Relaxed point defects in NiSi (Pnma)

Each is one defect in a periodic cell, named by the atoms that it adds and removes. Nearby atoms may have rearranged, and its site needn't be the most stable one. Unless it was free, the lattice is the bulk crystal's, which may come from another functional.

One interstitial Al atom (AlNi32Si32), relaxed in r2SCAN with the lattice free:
65
Lattice="5.1664 6.7903 5.5756 5.1541 6.7902 -5.5641 -5.154 6.7903 5.564" pbc="T T T"
Ni 5.196 7.62 -4.537
Si 4.263 5.929 -3.258
Si 4.254 9.321 -3.307
Ni 2.537 5.973 -1.788
Ni 2.601 9.281 -1.764
Ni 5.126 9.341 -1.085
Si 3.531 7.616 -0.489
Si 3.532 11.033 -0.503
Si 1.64 2.498 0.422
Si 1.64 5.987 0.422
Si 1.678 9.364 0.434
Si 1.678 12.702 0.434
Si 6.813 9.351 0.467
Si 6.813 12.715 0.467
Ni 0.011 4.242 1.011
Ni 0.042 7.655 1.027
Ni 5.238 7.66 0.998
Ni 0.056 11.033 1.049
Ni 5.205 11.033 1.036
Ni 5.238 14.405 0.998
Ni 2.501 4.242 1.562
Ni 2.574 7.7 1.697
Ni 2.643 11.033 1.702
Ni 2.574 14.366 1.697
Ni 7.816 14.385 1.724
Ni 7.771 11.033 1.755
Si -0.9 5.954 2.257
Si -0.891 9.347 2.306
Si 4.257 9.343 2.285
Si 4.257 12.722 2.285
Si 4.163 6.266 2.36
Si 4.163 15.8 2.36
Si 0.906 4.242 3.199
Si 0.911 7.644 3.236
Si 0.945 11.033 3.23
Si 6.078 11.033 3.25
Si 0.911 14.421 3.236
Si 6.118 14.424 3.234
Ni -2.554 5.994 3.8
Ni 2.494 5.951 3.839
Ni -2.617 9.302 3.776
Ni 2.558 9.341 3.795
Ni 2.558 12.724 3.795
Ni 2.494 16.115 3.839
Ni -0.028 5.934 4.479
Ni 5.127 9.331 4.482
Ni -0.014 9.356 4.523
Ni -0.014 12.71 4.523
Ni 5.127 12.734 4.482
Ni 5.158 16.067 4.554
Si -1.778 11.033 4.955
Si 3.529 11.033 5.037
Si 3.528 7.625 5.076
Si -1.624 7.659 5.075
Si 3.528 14.44 5.076
Si 3.471 17.823 5.199
Si 1.783 9.22 5.963
Si 1.783 12.845 5.963
Al 0.118 11.033 6.534
Ni 2.602 11.033 7.218
Ni 2.662 14.47 7.288
Ni -0.9 11.033 8.669
Si 0.964 14.432 8.798
Si 1.234 11.033 9.051
Ni 0.004 12.789 10.118
